Relaxed structures: Pm-3m PdCu3(110) on Fm-3m CoSi2(110)

1 cell of PdCu3(110) on 1 of CoSi2(110), with [001] along [1-10]; the film is strained by +2.4% and +2.4% in the plane and −1.2% along its normal. The learned potential PET-MAD placed the film on the substrate, for up to three pairs of terminations. DFT then relaxed up to 6 Å on each side of the interface, with the rest of the substrate held and the rest of the film rigid, and the same atoms of each slab alone.

The interface (7 Co, 15 Cu, 5 Pd and 14 Si atoms), relaxed in r2SCAN+rVV10:
41
Lattice="3.7533 0 0 0 5.3079 0 0 0 38.4" pbc="T T F"
Co 3.749 0.003 7.064
Si 1.874 1.279 7.133
Si 1.873 4.032 7.128
Si 0 1.322 8.907
Co 1.876 2.656 8.934
Si 0 3.993 8.908
Co 3.751 0.001 10.775
Si 1.876 1.327 10.808
Si 1.876 3.986 10.809
Si 0 1.327 12.659
Co 1.877 2.654 12.659
Si 0 3.981 12.659
Si 1.88 1.32 14.515
Si 1.88 3.989 14.515
Co 0.004 0 14.555
Si 0.008 1.303 16.418
Co 1.884 2.654 16.4
Si 0.008 4.005 16.417
Si 1.887 1.308 18.161
Si 1.887 4 18.161
Co 0.014 0 18.384
Pd 1.926 2.655 20.103
Cu 1.911 0 20.158
Cu 0.047 1.322 21.359
Cu 0.047 3.993 21.36
Pd 1.926 0.008 22.664
Cu 1.924 2.662 22.665
Cu 0.05 1.338 23.918
Cu 0.05 3.989 23.918
Cu 1.927 0.011 25.184
Pd 1.927 2.665 25.184
Cu 0.05 1.338 26.464
Cu 0.05 3.992 26.464
Pd 1.928 0.01 27.721
Cu 1.926 2.665 27.737
Cu 0.051 1.346 28.952
Cu 0.051 3.984 28.953
Cu 1.926 0.013 30.308
Pd 1.926 2.666 30.321
Cu 0.049 1.271 31.359
Cu 0.049 4.061 31.359

The strained slab of Pm-3m PdCu3(110) alone (15 Cu and 5 Pd atoms), relaxed in r2SCAN+rVV10:
20
Lattice="3.7533 0 0 0 5.3079 0 0 0 25.6" pbc="T T F"
Cu 1.94 0.015 7.247
Pd 1.941 2.67 7.201
Cu 0.064 1.345 8.399
Cu 0.065 3.998 8.398
Pd 1.942 0.019 9.712
Cu 1.941 2.673 9.697
Cu 0.065 1.347 10.97
Cu 0.065 3.999 10.97
Cu 1.942 0.018 12.224
Pd 1.942 2.672 12.224
Cu 0.065 1.345 13.504
Cu 0.065 3.999 13.504
Pd 1.943 0.018 14.761
Cu 1.941 2.672 14.776
Cu 0.065 1.353 15.992
Cu 0.066 3.991 15.992
Cu 1.941 0.02 17.348
Pd 1.941 2.673 17.36
Cu 0.063 1.278 18.399
Cu 0.064 4.068 18.399

The interface (7 Co, 15 Cu, 5 Pd and 14 Si atoms), relaxed in r2SCAN+rVV10:
41
Lattice="3.7533 0 0 0 5.3079 0 0 0 38.4" pbc="T T F"
Co 3.749 0.003 7.09
Si 1.874 1.279 7.159
Si 1.873 4.032 7.154
Si 0 1.322 8.933
Si 0 3.993 8.933
Co 1.876 2.656 8.959
Co 3.751 0.001 10.8
Si 1.876 1.327 10.833
Si 1.876 3.986 10.835
Si 0 1.327 12.684
Co 1.877 2.654 12.684
Si 0 3.981 12.684
Si 1.877 1.316 14.54
Si 1.877 3.995 14.54
Co 0 0.002 14.573
Si 0 1.3 16.441
Co 1.876 2.657 16.409
Si 0 4.006 16.445
Si 1.876 1.321 18.17
Si 1.876 3.956 18.22
Co 3.753 5.294 18.401
Cu 1.875 0.045 20.129
Cu 1.875 2.575 20.115
Cu 3.752 1.291 21.21
Pd 3.752 3.953 21.196
Cu 1.875 2.612 22.548
Cu 1.875 5.25 22.557
Pd 3.751 1.283 23.768
Cu 3.752 3.935 23.754
Cu 1.875 2.61 25.031
Cu 1.875 5.264 25.031
Cu 3.751 1.283 26.311
Pd 3.751 3.937 26.311
Cu 1.875 2.61 27.563
Cu 1.874 5.264 27.563
Pd 3.753 1.283 28.824
Cu 3.75 3.937 28.839
Cu 1.874 2.609 30.135
Cu 1.875 5.261 30.136
Cu 3.751 1.279 31.288
Pd 3.751 3.934 31.334

The strained slab of Pm-3m PdCu3(110) alone (15 Cu and 5 Pd atoms), relaxed in r2SCAN+rVV10:
20
Lattice="3.7533 0 0 0 5.3079 0 0 0 25.6" pbc="T T F"
Cu 1.874 0.029 7.192
Cu 1.874 2.552 7.192
Cu 3.751 1.291 8.252
Pd 3.75 3.946 8.25
Cu 1.874 2.634 9.603
Cu 1.874 5.261 9.602
Pd 3.75 1.294 10.832
Cu 3.75 3.948 10.824
Cu 1.874 2.621 12.097
Cu 1.874 5.275 12.097
Cu 3.75 1.294 13.377
Pd 3.75 3.948 13.377
Cu 1.873 2.621 14.629
Cu 1.873 5.275 14.629
Pd 3.752 1.294 15.889
Cu 3.749 3.948 15.904
Cu 1.873 2.62 17.201
Cu 1.875 5.272 17.201
Cu 3.75 1.29 18.353
Pd 3.75 3.945 18.4
